Relaxed structures: P-3m1 Ni2In3(0001) on P4/mmm MnAl(201)

4 cells of Ni2In3(0001) on 3 of MnAl(201), with [1-100] along [10-2]; the film is strained by −0.1% and −4.4% in the plane and +1.8% along its normal. The learned potential PET-MAD placed the film on the substrate, for up to three pairs of terminations. DFT then relaxed up to 6 Å on each side of the interface, with the rest of the substrate held and the rest of the film rigid, and the same atoms of each slab alone.

The interface (27 Al, 36 In, 27 Mn and 24 Ni atoms), relaxed in r2SCAN+rVV10:
114
Lattice="0 7.5735 0 -8.371 0 0 0 0 40.32" pbc="T T F"
Al -6.976 1.311 6.683
Al -4.186 1.311 6.683
Al -1.395 1.311 6.683
Mn -5.581 3.461 7.331
Mn -2.79 3.461 7.331
Mn 0 3.461 7.331
Al -6.976 5.612 7.98
Al -4.186 5.612 7.98
Al -1.395 5.612 7.98
Mn -5.581 0.189 8.628
Mn -2.79 0.189 8.628
Mn 0 0.189 8.628
Al -6.976 2.339 9.277
Al -4.186 2.339 9.277
Al -1.395 2.339 9.277
Mn -5.581 4.489 9.925
Mn -2.79 4.489 9.925
Mn 0 4.489 9.925
Al -6.976 6.64 10.574
Al -4.186 6.64 10.574
Al -1.395 6.64 10.574
Mn -5.581 1.217 11.222
Mn -2.79 1.217 11.222
Mn 0 1.217 11.222
Al -6.976 3.367 11.871
Al -4.186 3.367 11.871
Al -1.395 3.367 11.871
Mn -8.367 5.511 12.519
Mn -5.581 5.499 12.539
Mn -2.795 5.511 12.519
Al -6.969 0.106 13.158
Al -4.192 0.106 13.158
Al -1.395 0.104 13.161
Mn -8.363 2.235 13.841
Mn -2.798 2.235 13.841
Mn -5.581 2.246 13.852
Al -6.964 4.386 14.51
Al -4.197 4.386 14.51
Al -1.395 4.372 14.451
Mn -8.344 6.576 15.06
Mn -5.581 6.593 15.093
Mn -2.817 6.576 15.06
Al -6.971 1.116 15.791
Al -4.19 1.116 15.791
Al -1.395 1.083 15.791
Mn -2.78 3.225 16.499
Mn -0.011 3.225 16.499
Al -1.395 5.459 16.812
Mn -5.581 3.228 16.863
Al -7.009 5.475 16.987
Al -4.153 5.475 16.987
Mn -2.769 7.528 17.739
Mn -0.021 7.528 17.74
Mn -5.581 0.22 17.959
In -7.527 2.267 19.024
In -3.635 2.267 19.024
In -5.581 5.434 19.332
In -1.395 5.606 19.372
Ni -7.595 7.02 20.174
Ni -3.567 7.02 20.174
Ni -1.395 3.204 20.396
Ni -5.581 3.202 20.532
In -1.395 0.712 20.805
In -5.581 0.717 21.031
In -7.691 4.513 21.216
In -3.471 4.513 21.215
Ni -7.703 1.984 21.814
Ni -3.459 1.984 21.814
Ni -5.581 5.796 21.935
Ni -1.395 5.836 21.929
In -7.688 7.112 22.944
In -3.474 7.111 22.944
In -1.396 3.201 23.009
In -5.581 3.229 23.052
In -7.674 1.94 24.57
In -3.488 1.94 24.57
In -5.581 5.727 24.57
In -1.395 5.727 24.57
Ni -5.581 3.207 25.697
Ni -1.395 3.207 25.697
Ni -7.674 6.994 25.697
Ni -3.488 6.994 25.697
In -5.581 0.706 26.463
In -1.395 0.706 26.463
In -7.674 4.492 26.463
In -3.488 4.492 26.463
Ni -7.674 1.991 27.231
Ni -3.488 1.991 27.231
Ni -5.581 5.777 27.231
Ni -1.395 5.777 27.231
In -5.581 3.258 28.357
In -1.395 3.258 28.357
In -7.673 7.045 28.357
In -3.488 7.045 28.357
In -7.673 1.937 29.927
In -3.487 1.937 29.927
In -5.58 5.724 29.927
In -1.394 5.724 29.927
Ni -5.58 3.21 30.978
Ni -1.394 3.21 30.978
Ni -7.673 6.997 30.978
Ni -3.487 6.997 30.978
In -5.581 0.712 31.851
In -1.395 0.712 31.851
In -7.673 4.498 31.851
In -3.488 4.498 31.851
Ni -7.672 2.006 32.6
Ni -3.486 2.006 32.6
Ni -5.579 5.793 32.6
Ni -1.393 5.793 32.6
In -5.578 3.256 33.706
In -1.392 3.256 33.706
In -7.67 7.043 33.706
In -3.485 7.043 33.706

The strained slab of P-3m1 Ni2In3(0001) alone (36 In and 24 Ni atoms), relaxed in r2SCAN+rVV10:
60
Lattice="0 7.5735 0 -8.371 0 0 0 0 28" pbc="T T F"
In -7.669 2.169 6.757
In -3.487 2.171 6.757
In -5.577 5.959 6.757
In -1.394 5.956 6.756
Ni -5.578 3.419 7.831
Ni -1.393 3.418 7.831
Ni -7.671 7.205 7.83
Ni -3.486 7.205 7.831
In -5.578 0.925 8.595
In -1.393 0.925 8.589
In -7.671 4.712 8.589
In -3.485 4.712 8.592
Ni -7.672 2.214 9.459
Ni -3.485 2.214 9.459
Ni -5.578 6 9.459
Ni -1.392 6.001 9.459
In -5.579 3.493 10.506
In -1.392 3.492 10.506
In -7.672 7.279 10.506
In -3.485 7.279 10.507
In -7.671 2.165 12.109
In -3.486 2.165 12.109
In -5.579 5.952 12.109
In -1.393 5.952 12.109
Ni -5.579 3.432 13.236
Ni -1.393 3.432 13.236
Ni -7.671 7.219 13.236
Ni -3.486 7.219 13.236
In -5.579 0.931 14.003
In -1.393 0.931 14.003
In -7.671 4.718 14.003
In -3.486 4.718 14.003
Ni -7.671 2.216 14.77
Ni -3.486 2.216 14.77
Ni -5.579 6.003 14.77
Ni -1.393 6.003 14.77
In -5.579 3.483 15.896
In -1.393 3.483 15.896
In -7.671 7.27 15.896
In -3.486 7.27 15.896
In -7.67 2.162 17.466
In -3.485 2.162 17.466
In -5.577 5.949 17.466
In -1.392 5.949 17.466
Ni -5.578 3.435 18.517
Ni -1.392 3.435 18.517
Ni -7.67 7.222 18.517
Ni -3.485 7.222 18.517
In -5.578 0.937 19.39
In -1.393 0.937 19.39
In -7.671 4.723 19.39
In -3.486 4.723 19.39
Ni -7.669 2.231 20.139
Ni -3.484 2.231 20.139
Ni -5.577 6.018 20.139
Ni -1.391 6.018 20.139
In -5.575 3.481 21.245
In -1.39 3.481 21.245
In -7.668 7.268 21.245
In -3.483 7.268 21.245

The interface (27 Al, 36 In, 27 Mn and 24 Ni atoms), relaxed in r2SCAN+rVV10:
114
Lattice="0 7.5735 0 -8.371 0 0 0 0 40.32" pbc="T T F"
Mn -5.581 6.734 6.612
Mn -2.79 6.734 6.612
Mn 0 6.734 6.612
Al -6.976 1.311 7.261
Al -4.186 1.311 7.261
Al -1.395 1.311 7.261
Mn -5.581 3.461 7.909
Mn -2.79 3.461 7.909
Mn 0 3.461 7.909
Al -6.976 5.612 8.558
Al -4.186 5.612 8.558
Al -1.395 5.612 8.558
Mn -5.581 0.189 9.207
Mn -2.79 0.189 9.207
Mn 0 0.189 9.207
Al -6.976 2.339 9.855
Al -4.186 2.339 9.855
Al -1.395 2.339 9.855
Mn -5.581 4.489 10.503
Mn -2.79 4.489 10.503
Mn 0 4.489 10.503
Al -6.976 6.64 11.152
Al -4.186 6.64 11.152
Al -1.395 6.64 11.152
Mn -5.581 1.217 11.8
Mn -2.79 1.217 11.8
Mn 0 1.217 11.8
Al -4.179 3.359 12.438
Al -6.991 3.358 12.451
Al -1.393 3.358 12.473
Mn -5.588 5.513 13.071
Mn -2.786 5.514 13.097
Mn -0.009 5.513 13.114
Al -6.991 0.075 13.774
Al -4.182 0.066 13.768
Al -1.4 0.081 13.795
Mn -5.583 2.221 14.337
Mn -2.799 2.23 14.408
Mn -0.001 2.234 14.455
Al -7.008 4.414 15.011
Al -4.176 4.412 14.975
Al -1.39 4.409 15.07
Mn -5.583 6.502 15.663
Mn -2.824 6.521 15.764
Mn -0.015 6.558 15.792
Al -6.931 1.064 16.403
Al -4.217 1.08 16.362
Al -1.424 1.087 16.427
Mn -5.574 3.24 16.693
Mn -2.832 3.25 16.887
Mn -8.323 3.209 17.087
Al -4.293 5.226 17.702
Al -6.926 5.417 17.658
Al -1.476 5.545 17.798
In -3.629 7.517 19.019
In -8.105 7.497 19.058
In -6.009 3.144 19.19
In -1.672 3.163 19.257
Ni -5.799 5.948 19.825
Ni -1.71 6.013 20.256
Ni -3.828 2.142 20.409
Ni -7.996 2.112 20.496
In -7.948 4.723 20.913
In -3.819 4.673 20.941
In -5.889 0.772 21.038
In -1.73 0.866 21.213
Ni -5.899 3.351 21.811
Ni -3.813 7.127 21.813
Ni -1.704 3.414 21.85
Ni -7.989 7.17 21.855
In -5.898 5.865 22.882
In -1.713 5.864 22.927
In -7.968 2.133 23.01
In -3.833 2.131 22.983
In -5.902 3.433 24.53
In -1.716 3.433 24.53
In -7.994 7.22 24.53
In -3.809 7.22 24.53
Ni -7.994 2.166 25.657
Ni -3.809 2.166 25.657
Ni -5.901 5.953 25.657
Ni -1.716 5.953 25.657
In -5.901 0.881 26.423
In -1.716 0.881 26.423
In -7.994 4.668 26.423
In -3.809 4.668 26.423
Ni -5.901 3.383 27.191
Ni -1.716 3.383 27.191
Ni -7.994 7.17 27.191
Ni -3.809 7.17 27.191
In -7.994 2.115 28.317
In -3.809 2.115 28.317
In -5.901 5.902 28.317
In -1.716 5.902 28.317
In -5.9 3.437 29.887
In -1.715 3.437 29.887
In -7.993 7.223 29.887
In -3.807 7.223 29.887
Ni -7.993 2.163 30.938
Ni -3.808 2.163 30.938
Ni -5.9 5.95 30.938
Ni -1.715 5.95 30.938
In -5.901 0.875 31.811
In -1.716 0.875 31.811
In -7.994 4.662 31.811
In -3.808 4.662 31.811
Ni -5.899 3.368 32.56
Ni -1.714 3.368 32.56
Ni -7.992 7.154 32.56
Ni -3.807 7.154 32.56
In -7.991 2.118 33.666
In -3.805 2.118 33.666
In -5.898 5.904 33.666
In -1.712 5.904 33.666
